Relaxed structures from a DFT study of these cases:
- an inhibitor layer of 1,2-ethanedithiol (bound by ethanedithiol + NH2* → C2H5S2* + NH3) on amorphous Si3N4 with 4.3 NH2 and 4.3 NH per nm²
- a full inhibitor layer of 1,2-ethanedithiol (bound by ethanedithiol + NH2* → C2H5S2* + NH3) on amorphous Si3N4 with 4.3 NH2 and 4.3 NH per nm²

They can include metastable forms and reference structures, such as a clean host or a free molecule. Learned potentials proposed many of the starting structures, and made any amorphous part.

A slab (H28N46Si31), relaxed in r2SCAN+rVV10 with the first 39 atoms held:
105
Lattice="10.7284 0 0 0.5929 10.8538 0 0 0 27.5" pbc="T T F"
H 2.188 4.547 6
H 5.754 2.33 6.18
H 10.494 4.261 6.169
H 3.997 7.335 6.398
H 6.981 8.052 6.417
H 3.483 2.948 6.589
H 6.258 10.457 6.727
H 5.228 4.859 6.786
Si 1.007 4.577 6.898
H 1.956 8.568 7.009
H 10.335 1.802 7.178
N 3.734 6.919 7.282
Si 5.192 1.868 7.478
N 3.711 2.662 7.536
N 8.811 6.255 7.483
H 2.967 10.382 7.474
N 5.474 0.144 7.553
H 8.732 0.884 7.605
H 11.187 8.916 7.608
N 0.959 6.191 7.706
Si 7.428 7.49 7.714
N 8.138 0.096 7.828
Si 4.791 5.75 7.882
Si 2.231 7.385 7.867
N 10.335 8.554 8.019
N 1.193 3.546 8.275
Si 10.277 6.88 8.401
N 3.258 10.443 8.433
Si 10.619 2.415 8.501
N 6.178 6.616 8.522
Si 6.697 0.455 8.707
N 6.376 2.136 8.839
Si 2.889 3.427 8.774
Si 9.291 9.658 8.783
Si 8.696 4.95 8.914
N 7.897 8.588 8.904
N 9.094 3.269 8.985
N 3.942 4.813 9.137
N 2.371 7.853 9.543
Si 2.261 0.794 9.616
N 0.538 1.136 9.561
Si 3.485 9.26 9.629
Si 7.496 3.029 9.837
N 9.803 5.96 9.787
N 7.274 4.74 9.892
N 3.076 2.261 9.997
N 4.979 8.626 9.999
Si 6.638 8.917 10.039
Si 6.423 6.199 10.216
N 7.101 10.53 10.344
N 9.644 10.518 10.316
Si 3.916 5.099 10.823
N 3.425 10.559 10.807
Si 10.524 0.267 10.897
Si 1.962 7.069 11.101
N 7.038 7.588 11.096
N 5.012 6.284 11.248
N 2.29 5.347 11.266
Si 10.04 5.742 11.449
N 7.788 2.46 11.458
Si 8.423 10.338 11.511
Si 3.651 2.448 11.621
N 4.63 3.793 11.596
Si 4.699 7.945 11.615
N 0.963 9.683 11.613
N 10.53 4.113 11.829
N 11.108 7.056 11.76
N 3.032 7.994 12.141
N 4.741 1.269 12.238
N 10.479 1.355 12.268
Si 9.435 2.774 12.273
Si 4.378 10.706 12.261
Si 1.468 4.262 12.396
Si 10.635 8.577 12.424
N 8.957 8.863 12.377
Si 6.448 1.776 12.54
H 5.078 4.025 12.477
N 8.729 6.023 12.514
Si 7.918 7.507 12.541
N 2.222 2.693 12.582
N 5.264 9.278 12.584
Si 2.144 9.367 12.839
N 7.384 0.391 12.899
Si 1.268 1.396 13.225
H 8.582 5.32 13.229
N 2.945 10.831 13.316
H 5.76 9.119 13.455
H 7.842 10.67 13.717
N 6.193 2.861 13.836
N 9.007 3.201 13.907
N 0.859 8.815 13.877
N 1.607 4.973 13.957
N 7.029 7.631 14.032
H 1.266 5.915 14.081
H 6.914 3.47 14.19
H 6.374 6.886 14.236
H 8.57 2.442 14.42
H 5.37 2.789 14.41
H 9.851 3.445 14.417
H 0.966 8.147 14.626
H 1.381 4.386 14.749
N 0.779 1.811 14.836
H 7.617 7.769 14.844
H 10.702 1.282 15.15
H 1.522 1.66 15.509

A slab (C6H37N43S6Si31), relaxed in r2SCAN+rVV10 with the first 39 atoms held:
123
Lattice="10.7284 0 0 0.5929 10.8538 0 0 0 27.5" pbc="T T F"
H 2.188 4.547 6
H 5.754 2.33 6.18
H 10.494 4.261 6.169
H 3.997 7.335 6.398
H 6.981 8.052 6.417
H 3.483 2.948 6.589
H 6.258 10.457 6.727
H 5.228 4.859 6.786
Si 1.007 4.577 6.898
H 1.956 8.568 7.009
H 10.335 1.802 7.178
N 3.734 6.919 7.282
Si 5.192 1.868 7.478
N 3.711 2.662 7.536
N 8.811 6.255 7.483
H 2.967 10.382 7.474
N 5.474 0.144 7.553
H 8.732 0.884 7.605
H 11.187 8.916 7.608
N 0.959 6.191 7.706
Si 7.428 7.49 7.714
N 8.138 0.096 7.828
Si 4.791 5.75 7.882
Si 2.231 7.385 7.867
N 10.335 8.554 8.019
N 1.193 3.546 8.275
Si 10.277 6.88 8.401
N 3.258 10.443 8.433
Si 10.619 2.415 8.501
N 6.178 6.616 8.522
Si 6.697 0.455 8.707
N 6.376 2.136 8.839
Si 2.889 3.427 8.774
Si 9.291 9.658 8.783
Si 8.696 4.95 8.914
N 7.897 8.588 8.904
N 9.094 3.269 8.985
N 3.942 4.813 9.137
N 2.371 7.853 9.543
Si 2.258 0.798 9.614
N 0.538 1.144 9.565
Si 3.484 9.261 9.633
Si 7.497 3.027 9.844
N 9.799 5.957 9.781
N 7.276 4.74 9.897
N 3.07 2.266 10.004
N 4.983 8.643 10.029
Si 6.643 8.916 10.041
Si 6.422 6.198 10.216
N 7.1 10.53 10.344
N 9.643 10.535 10.315
Si 3.923 5.093 10.822
N 3.424 10.564 10.8
Si 10.523 0.279 10.905
Si 1.963 7.068 11.102
N 7.04 7.587 11.097
N 5.008 6.286 11.235
N 2.298 5.339 11.277
Si 10.031 5.764 11.444
N 7.786 2.458 11.467
Si 8.423 10.343 11.509
Si 3.657 2.45 11.625
N 4.636 3.793 11.603
Si 4.699 7.938 11.63
N 0.965 9.696 11.608
N 11.098 7.077 11.708
N 10.511 4.124 11.822
N 3.035 7.987 12.143
N 4.74 1.263 12.233
Si 4.375 10.705 12.247
N 10.488 1.368 12.287
Si 9.424 2.777 12.294
Si 1.43 4.255 12.366
Si 10.64 8.58 12.414
N 8.956 8.86 12.353
H 5.094 4.018 12.483
N 8.742 6.039 12.535
Si 7.912 7.509 12.546
Si 6.448 1.769 12.557
N 2.221 2.711 12.597
N 5.274 9.273 12.617
Si 2.139 9.359 12.835
N 7.386 0.383 12.906
H 8.53 5.284 13.181
Si 1.285 1.392 13.258
N 2.948 10.82 13.305
H 5.364 9.137 13.62
H 7.803 10.629 13.697
N 6.187 2.855 13.845
N 8.992 3.263 13.901
N 0.874 8.78 13.859
H 6.879 3.517 14.16
S 1.334 5.181 14.306
H 3.703 5.649 14.264
H 8.52 2.55 14.444
H 9.824 3.53 14.427
S 6.804 7.5 14.415
H 5.415 2.755 14.486
H 3.368 3.923 14.537
H 1.012 8.036 14.532
H 9.594 0.523 14.73
H 9.879 6.958 14.728
C 3.077 4.938 14.812
S 0.824 1.823 15.302
H 7.985 5.617 15.428
C 10.218 0.596 15.624
C 7.947 6.693 15.614
C 9.337 7.293 15.611
H 9.306 8.383 15.615
H 11.246 10.468 15.802
H 5.492 5.7 15.965
H 7.238 0.352 16.138
C 3.228 5.136 16.305
H 2.93 6.14 16.611
H 7.457 6.855 16.575
H 9.04 2.085 16.691
C 9.409 1.066 16.819
S 4.946 4.814 16.818
H 2.615 4.419 16.853
S 10.346 6.722 17.011
S 8.595 10.816 17.173
H 10.015 1.059 17.726
H 9.78 7.531 17.925
